Relaxed structures: Pnma K2SO4(100) on F-43m ZnSe(110)

2 cells of K2SO4(100) on 5 of ZnSe(110), with [010] along [001]; the film is strained by +0.6% and −0.5% in the plane and +0.3% along its normal. The learned potential PET-MAD placed the film on the substrate, for up to three pairs of terminations. DFT then relaxed up to 6 Å on each side of the interface, with the rest of the substrate held and the rest of the film rigid, and the same atoms of each slab alone.

The interface (40 K, 80 O, 20 S, 50 Se and 50 Zn atoms), relaxed in r2SCAN+rVV10:
240
Lattice="0 5.6447 0 -19.9571 0 0 0 0 51.2" pbc="T T F"
Se -15.969 4.357 6.506
Se -11.977 4.357 6.506
Se -7.986 4.357 6.506
Se -3.995 4.357 6.506
Se -0.003 4.357 6.506
Zn -17.966 3.236 7.139
Zn -13.975 3.236 7.139
Zn -9.983 3.236 7.139
Zn -5.992 3.236 7.139
Zn -2 3.236 7.139
Zn -15.965 5.633 8.575
Zn -11.973 5.633 8.575
Zn -7.982 5.633 8.575
Zn -3.991 5.633 8.575
Zn 0.001 5.633 8.575
Se -17.962 1.408 8.676
Se -13.971 1.408 8.676
Se -9.979 1.408 8.676
Se -5.988 1.408 8.676
Se -1.996 1.408 8.676
Se -15.965 4.252 10.631
Se -11.974 4.252 10.631
Se -7.982 4.252 10.631
Se -3.991 4.252 10.631
Se 0 4.252 10.631
Zn -17.96 2.833 10.675
Zn -13.969 2.833 10.675
Zn -9.977 2.833 10.675
Zn -5.986 2.833 10.675
Zn -1.994 2.833 10.675
Zn -15.966 0 12.644
Zn -11.974 0 12.644
Zn -7.983 0 12.644
Zn -3.991 0 12.644
Zn 0 0 12.644
Se -17.961 1.411 12.644
Se -13.97 1.411 12.644
Se -9.979 1.411 12.644
Se -5.987 1.411 12.644
Se -1.996 1.411 12.644
Zn -17.961 2.822 14.64
Zn -13.97 2.822 14.64
Zn -9.979 2.822 14.64
Zn -5.987 2.822 14.64
Zn -1.996 2.822 14.64
Se -15.966 4.234 14.64
Se -11.974 4.234 14.64
Se -7.983 4.234 14.64
Se -3.991 4.234 14.64
Se 0 4.234 14.64
Zn -15.966 0 16.636
Zn -11.974 0 16.636
Zn -7.983 0 16.636
Zn -3.991 0 16.636
Zn 0 0 16.636
Se -17.961 1.411 16.636
Se -13.97 1.411 16.636
Se -9.979 1.411 16.636
Se -5.987 1.411 16.636
Se -1.996 1.411 16.636
Zn -17.961 2.822 18.631
Zn -13.97 2.822 18.631
Zn -9.979 2.822 18.631
Zn -5.987 2.822 18.631
Zn -1.996 2.822 18.631
Se -15.966 4.234 18.631
Se -11.974 4.234 18.631
Se -7.983 4.234 18.631
Se -3.991 4.234 18.631
Se 0 4.234 18.631
Zn -8.012 0.014 20.584
Zn -3.96 0.046 20.555
Se -17.956 1.424 20.642
Se -13.975 1.403 20.629
Se -9.996 1.42 20.638
Se -5.993 1.409 20.594
Zn -19.941 5.64 20.649
Zn -11.982 5.625 20.647
Se -1.971 1.447 20.655
Zn -15.972 5.614 20.651
Se -3.959 4.225 22.528
Zn -6.007 2.863 22.56
Se -8.032 4.207 22.559
Zn -13.897 2.749 22.68
Zn -10.051 2.741 22.717
Zn -18.054 2.776 22.711
Zn -1.884 2.841 22.704
Se -15.969 4.165 22.66
Se -11.957 4.236 22.661
Se -19.949 4.326 22.707
Zn -3.927 0.572 23.833
Zn -8.039 0.443 24.008
Zn -16.051 0.467 24.102
Zn -11.753 0.064 24.621
Se -5.99 1.498 24.566
Zn -0.137 0.133 24.738
Se -13.888 1.34 24.665
Se -18.044 1.521 24.769
Se -9.907 1.582 24.832
Se -2.073 1.623 24.796
K -4.572 4.027 25.991
K -14.377 4.064 26.128
O -11.672 4.409 26.18
O -0.401 4.529 26.28
K -17.933 4.045 27.416
K -8.169 4.128 27.421
O -2.567 4.401 27.436
O -15.587 0.089 27.606
O -7.631 1.365 27.631
S -1.099 4.415 27.618
O -5.56 0.105 27.667
O -15.611 2.514 27.691
S -11.462 4.337 27.677
O -17.683 1.263 27.841
O -5.503 2.526 27.805
O -10.722 3.109 28.007
O -10.731 5.526 28.143
S -16.26 1.276 28.201
S -6.264 1.306 28.191
O -0.655 3.158 28.246
O -12.808 4.287 28.308
K -2.883 1.506 28.393
O -0.726 5.562 28.461
K -13.024 1.449 28.584
O -16.085 1.24 29.672
O -6.319 1.233 29.669
K -9.162 1.399 29.801
K -15.107 4.192 29.783
K -5.117 4.235 29.8
K -19.138 1.443 29.912
O -17.952 4.196 30.073
O -7.992 4.195 30.069
K -11.205 4.221 31.06
K -1.161 4.246 31.055
O -3.602 2.592 31.248
O -13.542 0.157 31.268
O -3.543 0.165 31.25
O -11.479 1.401 31.315
O -1.492 1.432 31.331
O -13.574 2.586 31.255
S -17.907 4.206 31.549
S -7.932 4.205 31.549
S -12.893 1.382 31.792
S -2.906 1.395 31.788
O -16.5 4.204 32.032
O -6.521 4.204 32.032
O -18.573 2.989 32.071
O -8.594 2.989 32.071
O -18.608 5.412 32.066
O -8.629 5.412 32.066
K -16.201 1.38 32.262
K -6.222 1.38 32.262
O -12.962 1.389 33.267
O -2.983 1.389 33.267
K -14.117 4.191 33.433
K -4.138 4.191 33.433
K -10.118 1.394 33.611
K -0.14 1.394 33.611
O -11.269 4.194 33.778
O -1.29 4.194 33.778
K -18.017 4.208 34.78
K -8.038 4.208 34.78
O -15.611 0.179 34.968
O -5.632 0.179 34.968
O -17.716 1.389 35.015
O -7.738 1.389 35.015
O -15.643 2.602 34.975
O -5.664 2.602 34.975
S -11.318 4.204 35.251
S -1.339 4.204 35.251
S -16.308 1.383 35.491
S -6.329 1.383 35.491
O -12.726 4.215 35.729
O -2.748 4.215 35.729
O -10.625 2.996 35.774
O -0.647 2.996 35.774
O -10.646 5.418 35.768
O -0.668 5.418 35.768
K -13.029 1.388 35.965
K -3.05 1.388 35.965
O -16.256 1.371 36.965
O -6.277 1.371 36.965
K -15.107 4.223 37.13
K -5.129 4.223 37.13
K -19.107 1.368 37.312
K -9.128 1.368 37.312
O -17.952 4.21 37.476
O -7.973 4.21 37.476
K -11.213 4.204 38.481
K -1.235 4.204 38.481
O -13.582 0.167 38.673
O -3.603 0.167 38.673
O -11.51 1.384 38.71
O -1.532 1.384 38.71
O -13.62 2.589 38.677
O -3.641 2.589 38.677
S -17.907 4.206 38.95
S -7.928 4.206 38.95
S -12.918 1.385 39.194
S -2.94 1.385 39.194
O -16.501 4.209 39.438
O -6.522 4.209 39.438
O -18.588 2.992 39.471
O -8.609 2.992 39.471
O -18.594 5.413 39.477
O -8.616 5.413 39.477
K -16.196 1.385 39.666
K -6.218 1.385 39.666
O -12.959 1.389 40.673
O -2.98 1.389 40.673
K -14.09 4.204 40.928
K -4.112 4.204 40.928
K -10.155 1.388 41.052
K -0.176 1.388 41.052
O -11.135 4.206 41.331
O -1.156 4.206 41.331
K -17.939 4.205 42.039
K -7.961 4.205 42.039
O -15.704 0.181 42.324
O -5.726 0.181 42.324
O -15.705 2.591 42.346
O -5.726 2.591 42.346
O -17.802 1.385 42.38
O -7.823 1.385 42.38
S -11.245 4.212 42.813
S -1.266 4.212 42.813
S -16.383 1.381 42.866
S -6.404 1.381 42.866
O -12.663 4.199 43.23
O -2.685 4.199 43.23
K -13.248 1.383 43.325
K -3.27 1.383 43.325
O -10.579 5.437 43.339
O -0.6 5.437 43.339
O -10.551 3.008 43.35
O -0.572 3.008 43.35
O -16.379 1.367 44.343
O -6.4 1.367 44.343
K -19.043 1.379 44.688
K -9.064 1.379 44.688

The strained slab of Pnma K2SO4(100) alone (40 K, 80 O and 20 S atoms), relaxed in r2SCAN+rVV10:
140
Lattice="0 5.6447 0 -19.9571 0 0 0 0 32" pbc="T T F"
K -14.096 4.213 6.699
K -4.122 4.201 6.706
O -11.418 4.153 7.044
O -1.444 4.164 7.049
O -15.187 0.599 7.843
O -5.297 0.463 7.949
O -5.854 2.823 8.036
O -15.905 2.908 8.025
K -8.325 4.141 8.043
K -18.337 4.155 8.02
O -17.553 1.137 8.117
O -7.622 1.172 8.144
S -16.172 1.513 8.485
S -6.227 1.467 8.535
S -11.417 4.162 8.517
S -1.446 4.158 8.523
O -0.748 2.96 9.049
O -12.835 4.146 9.007
O -2.863 4.136 9.009
O -10.75 5.377 9.043
O -10.719 2.97 9.055
O -0.78 5.368 9.061
K -12.92 1.349 9.346
K -2.963 1.343 9.349
O -15.997 1.448 9.961
O -6.088 1.439 10.015
K -15.154 4.269 10.306
K -5.179 4.252 10.313
K -19.056 1.347 10.407
K -9.097 1.348 10.427
O -17.947 4.21 10.699
O -7.969 4.21 10.699
K -11.213 4.197 11.712
K -1.231 4.196 11.717
O -13.609 0.174 11.908
O -3.625 0.171 11.908
O -11.515 1.378 11.934
O -1.534 1.379 11.935
O -13.603 2.597 11.901
O -3.623 2.593 11.899
S -17.906 4.205 12.179
S -7.928 4.205 12.179
S -12.921 1.386 12.423
S -2.94 1.384 12.423
O -18.57 2.989 12.701
O -8.591 2.989 12.701
O -16.497 4.204 12.662
O -6.518 4.204 12.662
O -18.605 5.411 12.696
O -8.626 5.411 12.696
K -16.198 1.379 12.892
K -6.219 1.379 12.892
O -12.959 1.389 13.897
O -2.981 1.389 13.897
K -14.114 4.191 14.062
K -4.136 4.191 14.062
K -10.116 1.393 14.241
K -0.137 1.393 14.241
O -11.266 4.193 14.407
O -1.288 4.193 14.407
K -18.014 4.208 15.41
K -8.036 4.208 15.41
O -15.608 0.178 15.597
O -5.63 0.178 15.597
O -17.714 1.389 15.645
O -7.735 1.389 15.645
O -15.64 2.601 15.605
O -5.661 2.601 15.605
S -11.315 4.203 15.881
S -1.337 4.203 15.881
S -16.305 1.383 16.121
S -6.326 1.383 16.121
O -10.623 2.996 16.403
O -0.644 2.996 16.403
O -12.724 4.215 16.359
O -2.745 4.215 16.359
O -10.644 5.418 16.398
O -0.665 5.418 16.398
K -13.026 1.388 16.594
K -3.048 1.388 16.594
O -16.253 1.371 17.594
O -6.274 1.371 17.594
K -15.105 4.222 17.759
K -5.126 4.222 17.759
K -19.104 1.368 17.942
K -9.126 1.368 17.942
O -17.949 4.21 18.106
O -7.971 4.21 18.106
K -11.21 4.204 19.111
K -1.232 4.204 19.111
O -13.579 0.167 19.303
O -3.601 0.167 19.303
O -11.508 1.384 19.34
O -1.529 1.384 19.34
O -13.617 2.589 19.306
O -3.639 2.589 19.306
S -17.904 4.205 19.58
S -7.926 4.205 19.58
S -12.916 1.385 19.823
S -2.937 1.385 19.823
O -18.585 2.992 20.101
O -8.606 2.992 20.101
O -16.498 4.209 20.068
O -6.52 4.209 20.068
O -18.591 5.412 20.107
O -8.613 5.412 20.107
K -16.194 1.384 20.296
K -6.215 1.384 20.296
O -12.956 1.389 21.303
O -2.978 1.389 21.303
K -14.088 4.204 21.558
K -4.109 4.204 21.558
K -10.152 1.388 21.681
K -0.174 1.388 21.681
O -11.132 4.206 21.961
O -1.154 4.206 21.961
K -17.937 4.205 22.668
K -7.958 4.205 22.668
O -15.702 0.18 22.953
O -5.723 0.18 22.953
O -17.799 1.385 23.009
O -7.821 1.385 23.009
O -15.702 2.591 22.975
O -5.724 2.591 22.975
S -11.242 4.211 23.443
S -1.263 4.211 23.443
S -16.38 1.381 23.495
S -6.402 1.381 23.495
O -12.66 4.199 23.859
O -2.682 4.199 23.859
K -13.246 1.383 23.954
K -3.267 1.383 23.954
O -10.548 3.008 23.98
O -0.569 3.008 23.98
O -10.576 5.437 23.968
O -0.598 5.437 23.968
O -16.376 1.367 24.973
O -6.397 1.367 24.973
K -19.04 1.379 25.318
K -9.062 1.379 25.318

The interface (40 K, 80 O, 20 S, 50 Se and 50 Zn atoms), relaxed in r2SCAN+rVV10:
240
Lattice="0 5.6447 0 -19.9571 0 0 0 0 51.2" pbc="T T F"
Se -15.969 4.357 6.537
Se -11.977 4.357 6.537
Se -7.986 4.357 6.537
Se -3.995 4.357 6.537
Se -0.003 4.357 6.537
Zn -17.966 3.236 7.17
Zn -13.975 3.236 7.17
Zn -9.983 3.236 7.17
Zn -5.992 3.236 7.17
Zn -2 3.236 7.17
Zn -15.965 5.633 8.606
Zn -11.973 5.633 8.606
Zn -7.982 5.633 8.606
Zn -3.991 5.633 8.606
Zn 0.001 5.633 8.606
Se -17.962 1.408 8.707
Se -13.971 1.408 8.707
Se -9.979 1.408 8.707
Se -5.988 1.408 8.707
Se -1.996 1.408 8.707
Zn -17.96 2.833 10.706
Zn -13.969 2.833 10.706
Zn -9.977 2.833 10.706
Zn -5.986 2.833 10.706
Zn -1.994 2.833 10.706
Se -15.965 4.252 10.662
Se -11.974 4.252 10.662
Se -7.982 4.252 10.662
Se -3.991 4.252 10.662
Se 0 4.252 10.662
Zn -15.966 0 12.675
Zn -11.974 0 12.675
Zn -7.983 0 12.675
Zn -3.991 0 12.675
Zn 0 0 12.675
Se -17.961 1.411 12.675
Se -13.97 1.411 12.675
Se -9.979 1.411 12.675
Se -5.987 1.411 12.675
Se -1.996 1.411 12.675
Zn -17.961 2.822 14.671
Zn -13.97 2.822 14.671
Zn -9.979 2.822 14.671
Zn -5.987 2.822 14.671
Zn -1.996 2.822 14.671
Se -15.966 4.234 14.671
Se -11.974 4.234 14.671
Se -7.983 4.234 14.671
Se -3.991 4.234 14.671
Se 0 4.234 14.671
Zn -15.966 0 16.667
Zn -11.974 0 16.667
Zn -7.983 0 16.667
Zn -3.991 0 16.667
Zn 0 0 16.667
Se -17.961 1.411 16.667
Se -13.97 1.411 16.667
Se -9.979 1.411 16.667
Se -5.987 1.411 16.667
Se -1.996 1.411 16.667
Zn -17.961 2.822 18.663
Zn -13.97 2.822 18.663
Zn -9.979 2.822 18.663
Zn -5.987 2.822 18.663
Zn -1.996 2.822 18.663
Se -15.966 4.234 18.663
Se -11.974 4.234 18.663
Se -7.983 4.234 18.663
Se -3.991 4.234 18.663
Se 0 4.234 18.663
Zn -19.948 0.009 20.648
Zn -11.986 0.014 20.611
Zn -7.981 0.025 20.614
Se -14.001 1.389 20.63
Se -5.977 1.424 20.649
Zn -3.967 0.01 20.668
Se -17.948 1.418 20.687
Se -9.978 1.414 20.656
Se -1.989 1.44 20.669
Zn -15.992 5.589 20.717
Se -11.973 4.104 22.522
Zn -5.963 2.885 22.606
Se -19.925 4.2 22.624
Se -7.995 4.269 22.616
Zn -14.059 2.756 22.655
Zn -9.934 2.781 22.699
Zn -2.015 2.842 22.7
Se -3.995 4.304 22.727
Zn -17.915 2.75 22.766
Se -15.982 4.244 22.789
Zn -11.814 0.326 23.93
Zn -19.865 0.347 24.192
Zn -8.004 0.402 24.208
Zn -4.131 0.317 24.543
Se -13.879 1.268 24.554
Zn -16.064 0.2 24.723
Se -1.97 1.444 24.668
Se -6.095 1.701 24.676
Se -9.999 1.534 24.797
Se -17.993 1.594 24.887
K -13.746 3.58 26.472
O -4.232 5.513 26.6
K -3.842 2.926 26.681
O -15.84 5.18 26.653
O -6.573 5.583 27.364
O -14.957 1.589 27.697
K -1.742 0.261 27.782
K -11.797 0.391 27.78
S -5.176 5.629 27.799
S -15.47 0.23 27.952
K -7.176 2.886 28
O -11.722 3.145 27.951
O -1.746 3.105 28.019
O -19.59 4.294 27.967
O -9.602 4.321 27.966
O -19.61 1.877 28.066
O -9.648 1.908 28.168
O -4.867 1.259 28.486
K -17.165 3.09 28.515
S -0.333 3.109 28.507
S -10.336 3.168 28.523
O -14.416 5.041 28.582
O -4.867 4.481 28.678
O -16.652 0.281 28.819
O -0.347 3.169 29.99
O -10.435 3.283 29.994
K -19.071 0.246 30.075
K -9.075 0.21 30.097
K -13.167 3.145 30.233
K -3.178 3.062 30.264
O -11.995 0.303 30.388
O -2.024 0.287 30.388
K -15.267 0.248 31.399
K -5.22 0.244 31.364
O -17.606 1.873 31.599
O -7.606 1.879 31.581
O -15.508 3.068 31.619
O -17.585 4.3 31.573
O -7.559 4.31 31.565
O -5.495 3.053 31.658
S -11.938 0.282 31.866
S -1.959 0.279 31.867
S -16.922 3.086 32.103
S -6.914 3.086 32.101
O -10.53 0.277 32.349
O -0.552 0.277 32.349
O -12.638 1.484 32.383
O -2.66 1.484 32.383
O -12.604 4.707 32.388
O -2.625 4.707 32.388
K -10.232 3.097 32.579
K -0.253 3.097 32.579
O -16.971 3.107 33.584
O -6.993 3.107 33.584
K -18.127 0.264 33.749
K -8.148 0.264 33.749
K -14.128 3.111 33.928
K -4.149 3.111 33.928
O -15.278 0.266 34.094
O -5.3 0.266 34.094
K -12.048 0.281 35.097
K -2.069 0.281 35.097
O -19.62 1.896 35.284
O -9.642 1.896 35.284
O -11.747 3.107 35.331
O -1.769 3.107 35.331
O -19.652 4.319 35.292
O -9.674 4.319 35.292
S -15.327 0.276 35.568
S -5.349 0.276 35.568
S -10.338 3.1 35.808
S -0.36 3.1 35.808
O -16.736 0.288 36.046
O -6.757 0.288 36.046
O -14.656 1.491 36.085
O -4.677 1.491 36.085
O -14.635 4.714 36.09
O -4.656 4.714 36.09
K -17.038 3.106 36.281
K -7.06 3.106 36.281
O -10.287 3.089 37.281
O -0.308 3.089 37.281
K -19.117 0.295 37.446
K -9.138 0.295 37.446
K -13.138 3.086 37.629
K -3.159 3.086 37.629
O -11.983 0.283 37.793
O -2.004 0.283 37.793
K -15.223 0.277 38.798
K -5.244 0.277 38.798
O -17.591 1.885 38.99
O -7.613 1.885 38.99
O -15.52 3.102 39.027
O -5.541 3.102 39.027
O -17.629 4.307 38.993
O -7.651 4.307 38.993
S -11.938 0.279 39.266
S -1.959 0.279 39.266
S -16.926 3.103 39.512
S -6.947 3.103 39.512
O -10.529 0.284 39.737
O -0.55 0.284 39.737
O -12.622 1.485 39.804
O -2.643 1.485 39.804
O -12.613 4.71 39.798
O -2.634 4.71 39.798
K -10.196 3.104 39.966
K -0.217 3.104 39.966
O -16.983 3.105 40.987
O -7.004 3.105 40.987
K -18.153 0.279 41.111
K -8.175 0.279 41.111
K -14.121 3.103 41.383
K -4.142 3.103 41.383
O -15.423 0.27 41.472
O -5.444 0.27 41.472
K -12.223 0.282 42.554
K -2.245 0.282 42.554
O -19.799 1.887 42.56
O -9.821 1.887 42.56
O -19.813 4.326 42.567
O -9.835 4.326 42.567
S -15.401 0.277 42.96
S -5.422 0.277 42.96
S -10.263 3.102 43.304
S -0.284 3.102 43.304
O -14.713 1.492 43.434
O -4.734 1.492 43.434
O -11.727 3.094 43.43
O -1.749 3.094 43.43
O -14.71 4.712 43.444
O -4.731 4.712 43.444
O -16.816 0.279 43.474
O -6.837 0.279 43.474
K -16.88 3.102 43.602
K -6.901 3.102 43.602
O -19.556 3.102 44.634
O -9.578 3.102 44.634
K -19.15 0.281 44.651
K -9.171 0.281 44.651

The strained slab of Pnma K2SO4(100) alone (40 K, 80 O and 20 S atoms), relaxed in r2SCAN+rVV10:
140
Lattice="0 5.6447 0 -19.9571 0 0 0 0 32" pbc="T T F"
O -14.606 0.28 7.044
O -4.628 0.28 7.044
K -14.129 3.102 7.032
K -4.15 3.102 7.032
K -11.887 0.279 8.09
K -1.909 0.279 8.091
O -11.813 3.1 8.221
O -1.834 3.1 8.221
O -16.716 0.275 8.316
O -6.738 0.275 8.317
O -19.687 1.889 8.257
O -9.708 1.889 8.257
O -19.689 4.315 8.262
O -9.71 4.315 8.262
S -15.248 0.28 8.392
S -5.269 0.28 8.392
S -10.398 3.101 8.736
S -0.42 3.1 8.736
O -14.794 1.503 9.118
O -4.816 1.503 9.118
K -17.184 3.104 9.147
K -7.206 3.104 9.147
O -14.787 4.706 9.121
O -4.808 4.706 9.121
O -10.421 3.097 10.224
O -0.443 3.097 10.224
K -19.097 0.281 10.314
K -9.119 0.281 10.314
K -13.158 3.102 10.574
K -3.18 3.102 10.574
O -11.988 0.281 10.702
O -2.009 0.281 10.702
K -15.176 0.28 11.719
K -5.197 0.28 11.719
O -17.575 1.887 11.883
O -7.596 1.887 11.883
O -17.58 4.308 11.874
O -7.601 4.308 11.874
O -15.489 3.102 11.963
O -5.511 3.102 11.963
S -11.936 0.28 12.178
S -1.957 0.28 12.178
S -16.902 3.101 12.418
S -6.923 3.101 12.418
O -10.529 0.278 12.662
O -0.55 0.278 12.662
O -12.637 1.485 12.695
O -2.658 1.485 12.695
O -12.602 4.707 12.7
O -2.623 4.707 12.7
K -10.23 3.098 12.892
K -0.251 3.098 12.892
O -16.97 3.107 13.897
O -6.991 3.107 13.897
K -18.125 0.265 14.062
K -8.146 0.265 14.062
K -14.126 3.112 14.241
K -4.147 3.112 14.241
O -15.277 0.267 14.407
O -5.298 0.267 14.407
K -12.046 0.281 15.41
K -2.067 0.281 15.41
O -19.619 1.897 15.597
O -9.64 1.897 15.597
O -11.746 3.107 15.644
O -1.767 3.107 15.644
O -19.65 4.32 15.604
O -9.672 4.32 15.604
S -15.326 0.277 15.88
S -5.347 0.277 15.88
S -10.337 3.101 16.121
S -0.358 3.101 16.121
O -16.734 0.289 16.359
O -6.755 0.289 16.359
O -14.654 1.492 16.398
O -4.676 1.492 16.398
O -14.633 4.714 16.403
O -4.654 4.714 16.403
K -17.037 3.106 16.594
K -7.058 3.106 16.594
O -10.285 3.09 17.594
O -0.306 3.09 17.594
K -19.115 0.296 17.759
K -9.137 0.296 17.759
K -13.136 3.086 17.942
K -3.157 3.086 17.942
O -11.981 0.283 18.106
O -2.002 0.283 18.106
K -15.221 0.277 19.111
K -5.242 0.277 19.111
O -17.59 1.885 19.303
O -7.611 1.885 19.303
O -15.518 3.103 19.34
O -5.54 3.103 19.34
O -17.628 4.307 19.306
O -7.649 4.307 19.306
S -11.936 0.279 19.579
S -1.957 0.279 19.579
S -16.924 3.104 19.825
S -6.946 3.104 19.825
O -10.527 0.284 20.05
O -0.549 0.284 20.05
O -12.62 1.485 20.117
O -2.642 1.485 20.117
O -12.611 4.71 20.111
O -2.633 4.71 20.111
K -10.194 3.105 20.279
K -0.216 3.105 20.279
O -16.981 3.106 21.3
O -7.003 3.106 21.3
K -18.152 0.28 21.424
K -8.173 0.28 21.424
K -14.119 3.104 21.696
K -4.141 3.104 21.696
O -15.421 0.271 21.785
O -5.442 0.271 21.785
K -12.222 0.282 22.867
K -2.243 0.282 22.867
O -19.798 1.888 22.873
O -9.819 1.888 22.873
O -19.812 4.326 22.88
O -9.833 4.326 22.88
S -15.399 0.278 23.273
S -5.42 0.278 23.273
S -10.261 3.103 23.617
S -0.283 3.103 23.617
O -14.711 1.493 23.747
O -4.732 1.493 23.747
O -11.726 3.094 23.743
O -1.747 3.094 23.743
O -16.814 0.28 23.787
O -6.835 0.28 23.787
O -14.708 4.713 23.757
O -4.73 4.713 23.757
K -16.878 3.103 23.915
K -6.899 3.103 23.915
O -19.554 3.103 24.947
O -9.576 3.103 24.947
K -19.148 0.281 24.965
K -9.17 0.281 24.965
